Relaxed structures from a DFT study of Zn on Ge's site at the 30° Shockley partial in Ge (Fd-3m)

They can include metastable forms and reference structures, such as a clean host or a free molecule. Learned potentials proposed many of the starting structures, and made any amorphous part.

The defect in the dipole's cell (Ge575Zn), relaxed in r2SCAN:
576
Lattice="21.4749 -19.7064 0.976 20.3655 19.7064 -0.8394 0 0 16.0607" pbc="T T T"
Ge 12.505 9.422 -0.344
Ge 28.78 10.252 -0.294
Ge 17.229 6.153 -0.161
Ge 26.489 6.966 -0.197
Ge 26.484 9.42 -0.204
Ge 14.84 10.229 -0.219
Ge 14.884 12.7 -0.191
Ge 21.941 2.869 -0.052
Ge 17.28 3.692 -0.094
Ge 24.249 3.682 -0.089
Ge 24.184 6.135 -0.138
Ge 19.551 6.969 -0.128
Ge 19.534 9.432 -0.133
Ge 21.875 10.206 -0.135
Ge 21.845 12.674 -0.102
Ge 17.227 13.504 -0.117
Ge 24.16 13.5 -0.139
Ge 24.203 15.961 -0.074
Ge 17.283 15.969 -0.042
Ge 19.618 16.807 -0.026
Ge 19.747 -0.412 0.086
Ge 15.199 0.408 0.072
Ge 22.046 0.41 0.063
Ge 12.934 -0.427 0.153
Ge 12.969 -2.899 0.285
Ge 26.893 -2.863 0.269
Ge 29.331 -6.949 0.426
Ge 10.743 -6.302 0.458
Ge 31.667 -6.094 0.528
Ge 10.739 -3.895 0.457
Ge 31.669 -3.597 0.467
Ge 8.406 -7.022 0.583
Ge 6.137 -2.898 0.7
Ge 34.041 -2.838 0.882
Ge 6.205 -0.412 0.874
Ge 3.947 0.428 0.976
Ge 41.294 -0.427 1.11
Ge 39.007 0.414 1.176
Ge 4.235 2.886 1.206
Ge 6.602 3.689 1.28
Ge 34.262 -0.39 1.352
Ge 6.65 6.157 1.37
Ge 34.563 3.767 1.499
Ge 34.584 6.207 1.543
Ge 8.998 6.941 1.58
Ge 11.347 10.266 1.641
Ge 32.257 2.999 1.72
Ge 13.712 6.138 1.744
Ge 29.952 7.014 1.671
Ge 29.938 9.454 1.694
Ge 9.598 -0.654 1.791
Ge 11.434 2.811 1.752
Ge 13.752 3.672 1.83
Ge 27.657 6.163 1.804
Ge 16.038 6.96 1.829
Ge 23.034 6.993 1.849
Ge 16.021 9.427 1.794
Ge 25.287 10.203 1.789
Ge 18.46 2.871 1.939
Ge 25.414 2.872 1.926
Ge 20.771 3.7 1.942
Ge 27.709 3.706 1.858
Ge 20.719 6.162 1.896
Ge 22.971 9.445 1.913
Ge 18.348 10.208 1.884
Ge 18.391 12.679 1.889
Ge 25.301 12.663 1.855
Ge 20.717 13.508 1.929
Ge 30.092 -0.394 2.018
Ge 25.555 0.414 2.018
Ge 20.75 15.968 1.973
Ge 23.071 16.801 1.955
Ge 16.287 -0.416 2.134
Ge 23.253 -0.411 2.06
Ge 11.746 0.384 2.134
Ge 18.588 0.413 2.091
Ge 18.766 -16.819 2.2
Ge 21.087 -15.99 2.176
Ge 21.07 -3.686 2.21
Ge 16.422 -2.874 2.225
Ge 23.384 -2.869 2.214
Ge 21.142 -13.528 2.254
Ge 16.526 -12.689 2.311
Ge 23.467 -12.71 2.268
Ge 16.527 -10.236 2.336
Ge 23.484 -10.245 2.3
Ge 18.839 -9.42 2.296
Ge 25.812 -9.433 2.346
Ge 18.815 -6.962 2.282
Ge 25.802 -6.967 2.325
Ge 14.171 -6.165 2.347
Ge 21.129 -6.146 2.27
Ge 14.127 -3.709 2.291
Ge 28.088 -3.681 2.32
Ge 28.131 -6.147 2.406
Ge 9.578 -3.01 2.43
Ge 30.408 -2.821 2.399
Ge 32.241 0.642 2.36
Ge 30.494 -10.279 2.511
Ge 11.893 -9.46 2.457
Ge 11.878 -7.021 2.479
Ge 32.846 -6.953 2.571
Ge 7.239 -6.223 2.607
Ge 7.275 -3.782 2.654
Ge 35.196 -6.172 2.783
Ge 7.579 0.38 2.798
Ge 35.241 -3.704 2.872
Ge 37.611 -2.904 2.948
Ge 2.833 -0.43 2.976
Ge 0.546 0.413 3.041
Ge 37.893 -0.445 3.176
Ge 35.636 0.396 3.278
Ge 7.803 2.827 3.27
Ge 35.698 2.882 3.453
Ge 10.178 6.083 3.624
Ge 33.427 7.012 3.569
Ge 10.173 3.586 3.685
Ge 31.098 3.886 3.694
Ge 31.088 6.294 3.691
Ge 12.512 6.939 3.725
Ge 12.516 9.424 3.679
Ge 28.771 10.233 3.73
Ge 26.49 6.978 3.818
Ge 26.452 9.433 3.809
Ge 14.853 10.232 3.801
Ge 14.881 12.706 3.83
Ge 14.944 2.849 3.882
Ge 28.866 2.893 3.864
Ge 17.263 3.675 3.922
Ge 24.251 3.7 3.93
Ge 17.217 6.132 3.851
Ge 24.177 6.161 3.87
Ge 19.515 6.992 3.877
Ge 19.585 9.448 3.861
Zn 21.836 10.229 3.854
Ge 21.866 12.628 3.903
Ge 17.224 13.503 3.895
Ge 24.14 13.523 3.862
Ge 24.238 15.978 3.933
Ge 28.907 0.422 3.998
Ge 21.948 2.874 3.957
Ge 17.272 15.968 3.984
Ge 19.608 16.799 3.998
Ge 19.795 -0.408 4.088
Ge 26.641 -0.414 4.078
Ge 15.069 0.398 4.121
Ge 22.094 0.415 4.064
Ge 22.223 -16.82 4.178
Ge 17.635 -15.983 4.23
Ge 24.56 -15.989 4.197
Ge 17.595 -3.692 4.233
Ge 24.563 -3.693 4.246
Ge 19.899 -2.867 4.206
Ge 12.762 -0.458 4.232
Ge 17.673 -13.524 4.299
Ge 24.623 -13.526 4.279
Ge 19.988 -12.704 4.27
Ge 26.961 -12.715 4.343
Ge 19.997 -10.242 4.301
Ge 22.316 -9.427 4.303
Ge 15.345 -6.97 4.343
Ge 22.296 -6.966 4.288
Ge 24.618 -6.153 4.316
Ge 17.652 -6.149 4.29
Ge 12.967 -2.905 4.308
Ge 26.879 -2.863 4.287
Ge 13.068 -10.262 4.433
Ge 26.988 -10.244 4.368
Ge 15.368 -9.422 4.352
Ge 29.337 -6.95 4.44
Ge 29.327 -9.433 4.489
Ge 10.692 -6.176 4.482
Ge 31.676 -6.098 4.539
Ge 10.678 -3.712 4.489
Ge 31.688 -3.604 4.475
Ge 8.398 -7.024 4.597
Ge 6.187 -2.914 4.703
Ge 6.407 -0.451 4.822
Ge 34.078 -2.861 4.878
Ge 4.1 0.407 4.94
Ge 32.311 0.636 4.928
Ge 41.227 -0.433 5.173
Ge 38.94 0.41 5.249
Ge 4.258 2.876 5.21
Ge 34.448 -0.428 5.259
Ge 6.617 3.68 5.276
Ge 6.659 6.15 5.374
Ge 34.585 3.775 5.48
Ge 32.289 2.989 5.601
Ge 34.592 6.213 5.551
Ge 9.004 6.939 5.59
Ge 29.947 7.018 5.738
Ge 29.937 9.457 5.732
Ge 11.345 10.268 5.657
Ge 11.402 2.794 5.783
Ge 13.701 6.125 5.766
Ge 27.651 6.165 5.821
Ge 16.031 6.952 5.838
Ge 16.019 9.421 5.83
Ge 22.959 9.44 5.807
Ge 18.349 10.204 5.832
Ge 25.279 10.203 5.844
Ge 25.294 12.661 5.846
Ge 30.265 -0.369 5.926
Ge 18.464 2.87 5.946
Ge 25.408 2.872 5.946
Ge 13.735 3.653 5.851
Ge 27.702 3.709 5.868
Ge 20.719 6.16 5.874
Ge 23.033 6.99 5.892
Ge 18.396 12.675 5.894
Ge 20.721 13.519 5.876
Ge 20.774 3.699 5.951
Ge 20.758 15.975 5.996
Ge 23.083 16.806 5.954
Ge 16.324 -0.418 6.099
Ge 23.225 -0.413 6.107
Ge 18.615 0.413 6.073
Ge 25.517 0.414 6.081
Ge 18.755 -16.821 6.224
Ge 21.079 -15.987 6.198
Ge 21.067 -3.688 6.227
Ge 16.426 -2.875 6.232
Ge 23.379 -2.87 6.232
Ge 21.137 -13.526 6.273
Ge 16.532 -12.684 6.319
Ge 23.462 -12.703 6.286
Ge 16.529 -10.233 6.35
Ge 23.485 -10.24 6.315
Ge 18.84 -9.419 6.313
Ge 18.813 -6.962 6.301
Ge 25.809 -6.958 6.339
Ge 21.126 -6.147 6.289
Ge 14.133 -3.713 6.312
Ge 28.105 -3.663 6.33
Ge 11.572 0.358 6.255
Ge 11.893 -9.464 6.443
Ge 25.815 -9.426 6.363
Ge 11.882 -7.026 6.441
Ge 14.176 -6.168 6.355
Ge 28.142 -6.135 6.416
Ge 30.44 -2.804 6.399
Ge 30.494 -10.281 6.525
Ge 32.841 -6.952 6.592
Ge 7.231 -6.228 6.627
Ge 9.545 -3 6.581
Ge 7.251 -3.789 6.699
Ge 35.187 -6.166 6.807
Ge 35.227 -3.695 6.907
Ge 2.902 -0.426 6.936
Ge 7.393 0.419 6.925
Ge 37.588 -2.893 6.973
Ge 0.613 0.414 7.011
Ge 37.742 -0.423 7.242
Ge 9.528 -0.647 7.255
Ge 7.766 2.849 7.307
Ge 35.44 0.445 7.361
Ge 35.655 2.912 7.477
Ge 10.167 6.086 7.645
Ge 33.432 7.011 7.582
Ge 10.154 3.593 7.708
Ge 31.156 3.701 7.692
Ge 31.137 6.165 7.696
Ge 12.504 6.938 7.742
Ge 12.505 9.422 7.698
Ge 26.487 6.966 7.837
Ge 26.478 9.42 7.823
Ge 14.841 10.23 7.817
Ge 28.776 10.252 7.751
Ge 14.884 12.7 7.84
Ge 29.074 0.446 7.95
Ge 14.965 2.857 7.894
Ge 28.866 2.894 7.871
Ge 17.28 3.692 7.933
Ge 24.182 6.134 7.885
Ge 17.229 6.153 7.861
Ge 19.551 6.968 7.882
Ge 19.533 9.432 7.86
Ge 21.873 10.211 7.86
Ge 21.841 12.68 7.896
Ge 17.228 13.506 7.893
Ge 24.158 13.503 7.87
Ge 24.202 15.964 7.95
Ge 21.941 2.868 7.971
Ge 24.249 3.682 7.953
Ge 17.283 15.97 7.988
Ge 19.618 16.814 8.008
Ge 19.746 -0.413 8.116
Ge 26.766 -0.411 8.058
Ge 15.198 0.408 8.102
Ge 22.046 0.409 8.092
Ge 22.237 -16.819 8.185
Ge 17.614 -15.986 8.249
Ge 24.573 -15.99 8.2
Ge 19.89 -2.87 8.223
Ge 12.933 -0.428 8.183
Ge 17.663 -13.525 8.316
Ge 24.629 -13.527 8.287
Ge 19.981 -12.705 8.287
Ge 19.998 -10.244 8.316
Ge 22.317 -9.426 8.319
Ge 22.301 -6.963 8.302
Ge 17.641 -6.149 8.307
Ge 24.625 -6.148 8.329
Ge 17.586 -3.691 8.25
Ge 24.57 -3.686 8.258
Ge 12.968 -2.899 8.316
Ge 26.893 -2.864 8.298
Ge 26.968 -12.722 8.352
Ge 13.051 -10.246 8.447
Ge 26.989 -10.249 8.381
Ge 15.362 -9.429 8.368
Ge 15.333 -6.976 8.361
Ge 29.326 -9.435 8.503
Ge 29.331 -6.95 8.456
Ge 10.743 -6.302 8.488
Ge 10.739 -3.895 8.488
Ge 31.67 -3.597 8.497
Ge 8.405 -7.022 8.607
Ge 31.667 -6.094 8.558
Ge 6.137 -2.897 8.726
Ge 34.042 -2.838 8.911
Ge 6.204 -0.411 8.905
Ge 3.947 0.43 9.007
Ge 41.293 -0.422 9.147
Ge 39.007 0.416 9.207
Ge 4.234 2.887 9.237
Ge 6.602 3.69 9.312
Ge 34.262 -0.39 9.382
Ge 6.649 6.157 9.401
Ge 34.564 3.766 9.529
Ge 34.585 6.206 9.572
Ge 8.997 6.941 9.611
Ge 32.258 2.998 9.749
Ge 29.957 7.012 9.702
Ge 29.95 9.453 9.725
Ge 11.341 10.267 9.674
Ge 9.598 -0.653 9.823
Ge 11.435 2.812 9.783
Ge 13.714 6.14 9.775
Ge 27.663 6.158 9.83
Ge 16.031 9.426 9.834
Ge 25.309 10.222 9.839
Ge 13.755 3.673 9.861
Ge 27.711 3.702 9.89
Ge 20.711 6.147 9.904
Ge 16.043 6.96 9.854
Ge 23.028 6.959 9.894
Ge 22.992 9.418 9.885
Ge 18.364 10.23 9.871
Ge 18.377 12.695 9.912
Ge 25.305 12.676 9.865
Ge 20.705 13.509 9.918
Ge 30.092 -0.395 10.047
Ge 25.557 0.406 10.05
Ge 18.459 2.869 9.966
Ge 25.419 2.861 9.957
Ge 20.773 3.688 9.969
Ge 20.751 15.972 10.007
Ge 23.073 16.802 9.98
Ge 23.254 -0.414 10.089
Ge 18.587 0.412 10.121
Ge 18.765 -16.818 10.23
Ge 21.087 -15.989 10.205
Ge 21.07 -3.688 10.24
Ge 23.384 -2.87 10.244
Ge 16.287 -0.416 10.163
Ge 11.747 0.385 10.163
Ge 21.141 -13.528 10.284
Ge 16.527 -12.689 10.34
Ge 23.466 -12.709 10.297
Ge 23.483 -10.246 10.33
Ge 18.84 -9.42 10.325
Ge 18.815 -6.963 10.312
Ge 21.129 -6.146 10.301
Ge 14.128 -3.709 10.322
Ge 28.088 -3.683 10.349
Ge 16.422 -2.874 10.256
Ge 16.53 -10.237 10.364
Ge 25.811 -9.432 10.376
Ge 25.801 -6.967 10.355
Ge 14.172 -6.165 10.377
Ge 28.131 -6.148 10.435
Ge 30.408 -2.822 10.429
Ge 32.242 0.641 10.39
Ge 30.489 -10.279 10.544
Ge 11.902 -9.46 10.489
Ge 11.88 -7.021 10.508
Ge 9.578 -3.01 10.461
Ge 32.844 -6.953 10.603
Ge 7.248 -6.221 10.635
Ge 7.273 -3.781 10.681
Ge 35.195 -6.17 10.811
Ge 7.577 0.376 10.83
Ge 35.24 -3.703 10.903
Ge 37.609 -2.902 10.976
Ge 2.831 -0.429 11.007
Ge 0.546 0.418 11.073
Ge 37.893 -0.444 11.207
Ge 35.636 0.396 11.308
Ge 7.801 2.824 11.302
Ge 35.698 2.882 11.484
Ge 33.431 7.011 11.6
Ge 10.172 3.586 11.716
Ge 31.101 3.884 11.724
Ge 10.177 6.082 11.655
Ge 31.093 6.292 11.721
Ge 12.515 9.424 11.709
Ge 12.512 6.939 11.755
Ge 26.503 6.969 11.848
Ge 26.475 9.424 11.839
Ge 14.854 10.236 11.831
Ge 28.788 10.236 11.76
Ge 14.951 2.858 11.913
Ge 28.871 2.89 11.894
Ge 17.219 6.146 11.882
Ge 24.194 6.143 11.902
Ge 19.544 6.959 11.908
Ge 19.523 9.422 11.892
Ge 21.847 10.23 11.892
Ge 14.875 12.709 11.861
Ge 21.853 12.692 11.925
Ge 17.217 13.51 11.925
Ge 24.174 13.507 11.894
Ge 28.908 0.418 12.028
Ge 21.949 2.868 11.988
Ge 17.274 3.684 11.953
Ge 24.255 3.684 11.96
Ge 17.269 15.974 12.014
Ge 24.223 15.969 11.962
Ge 19.607 16.801 12.03
Ge 19.795 -0.41 12.118
Ge 26.644 -0.421 12.108
Ge 22.095 0.411 12.095
Ge 22.222 -16.817 12.209
Ge 24.56 -15.988 12.227
Ge 19.899 -2.867 12.236
Ge 15.075 0.404 12.152
Ge 17.634 -15.982 12.26
Ge 17.673 -13.524 12.33
Ge 24.621 -13.525 12.31
Ge 19.988 -12.704 12.3
Ge 19.997 -10.243 12.331
Ge 22.316 -9.427 12.334
Ge 22.296 -6.966 12.318
Ge 24.618 -6.154 12.346
Ge 17.652 -6.149 12.32
Ge 17.596 -3.693 12.263
Ge 24.563 -3.694 12.276
Ge 12.969 -2.902 12.338
Ge 26.88 -2.868 12.317
Ge 12.767 -0.453 12.261
Ge 26.96 -12.714 12.373
Ge 26.983 -10.243 12.399
Ge 15.374 -9.422 12.382
Ge 15.346 -6.971 12.373
Ge 13.077 -10.263 12.462
Ge 29.321 -9.433 12.52
Ge 29.336 -6.949 12.47
Ge 10.697 -6.174 12.513
Ge 10.681 -3.71 12.52
Ge 31.687 -3.603 12.505
Ge 8.402 -7.021 12.627
Ge 31.675 -6.097 12.569
Ge 6.182 -2.928 12.734
Ge 34.077 -2.86 12.908
Ge 6.4 -0.461 12.851
Ge 4.098 0.406 12.97
Ge 32.311 0.635 12.958
Ge 41.227 -0.432 13.204
Ge 4.257 2.875 13.24
Ge 34.448 -0.427 13.289
Ge 38.94 0.41 13.28
Ge 6.616 3.679 13.306
Ge 6.658 6.15 13.404
Ge 34.586 3.775 13.511
Ge 32.291 2.988 13.632
Ge 34.593 6.212 13.583
Ge 9.002 6.939 13.62
Ge 11.34 10.269 13.684
Ge 11.404 2.795 13.813
Ge 13.703 6.127 13.796
Ge 29.953 7.017 13.766
Ge 29.952 9.455 13.76
Ge 13.738 3.655 13.882
Ge 27.706 3.705 13.897
Ge 20.714 6.149 13.927
Ge 27.659 6.161 13.855
Ge 16.035 6.952 13.875
Ge 23.031 6.958 13.91
Ge 16.028 9.419 13.852
Ge 22.991 9.416 13.895
Ge 18.364 10.224 13.907
Ge 25.309 10.218 13.86
Ge 18.381 12.689 13.93
Ge 25.3 12.67 13.897
Ge 20.71 13.504 13.949
Ge 30.266 -0.369 13.957
Ge 18.464 2.87 13.98
Ge 25.415 2.863 13.975
Ge 20.776 3.689 13.984
Ge 20.761 15.967 14.019
Ge 23.085 16.802 13.991
Ge 16.325 -0.417 14.129
Ge 23.225 -0.414 14.139
Ge 18.616 0.413 14.103
Ge 25.519 0.407 14.11
Ge 21.078 -15.986 14.229
Ge 18.754 -16.82 14.255
Ge 21.136 -13.525 14.304
Ge 23.462 -12.703 14.317
Ge 23.483 -10.239 14.347
Ge 18.841 -9.419 14.344
Ge 18.813 -6.963 14.332
Ge 21.126 -6.147 14.319
Ge 14.134 -3.712 14.342
Ge 21.067 -3.688 14.258
Ge 16.427 -2.875 14.262
Ge 23.379 -2.871 14.263
Ge 11.574 0.359 14.285
Ge 16.533 -12.685 14.351
Ge 16.531 -10.233 14.382
Ge 25.813 -9.425 14.394
Ge 25.809 -6.958 14.369
Ge 14.178 -6.167 14.385
Ge 28.142 -6.135 14.447
Ge 28.105 -3.664 14.361
Ge 30.439 -2.804 14.43
Ge 11.904 -9.464 14.47
Ge 11.885 -7.026 14.472
Ge 30.49 -10.281 14.553
Ge 32.838 -6.951 14.622
Ge 9.546 -2.999 14.61
Ge 7.241 -6.227 14.66
Ge 7.251 -3.789 14.733
Ge 35.185 -6.164 14.84
Ge 35.225 -3.694 14.937
Ge 37.586 -2.893 15.005
Ge 2.901 -0.429 14.964
Ge 0.614 0.416 15.04
Ge 7.391 0.414 14.953
Ge 9.529 -0.647 15.284
Ge 37.741 -0.423 15.273
Ge 7.765 2.846 15.334
Ge 35.439 0.445 15.392
Ge 35.655 2.912 15.509
Ge 33.432 7.012 15.613
Ge 10.153 3.591 15.738
Ge 31.157 3.701 15.722
Ge 10.166 6.085 15.673
Ge 31.137 6.165 15.729
Ge 12.503 6.938 15.771
Ge 14.966 2.858 15.925
Ge 28.867 2.895 15.904
Ge 29.075 0.447 15.981
Ge 26.766 -0.41 16.091
Ge 22.238 -16.818 16.215
Ge 24.574 -15.991 16.231
Ge 17.614 -15.987 16.281
Ge 17.663 -13.525 16.348
Ge 24.629 -13.527 16.318
Ge 19.981 -12.706 16.319
Ge 19.998 -10.244 16.348
Ge 22.301 -6.963 16.333
Ge 17.641 -6.148 16.337
Ge 17.587 -3.69 16.28
Ge 24.57 -3.686 16.289
Ge 19.891 -2.869 16.253
Ge 26.968 -12.722 16.382
Ge 26.989 -10.249 16.411
Ge 15.362 -9.429 16.399
Ge 22.317 -9.425 16.351
Ge 15.334 -6.976 16.391
Ge 24.625 -6.148 16.36
Ge 13.051 -10.246 16.48
Ge 29.326 -9.434 16.534
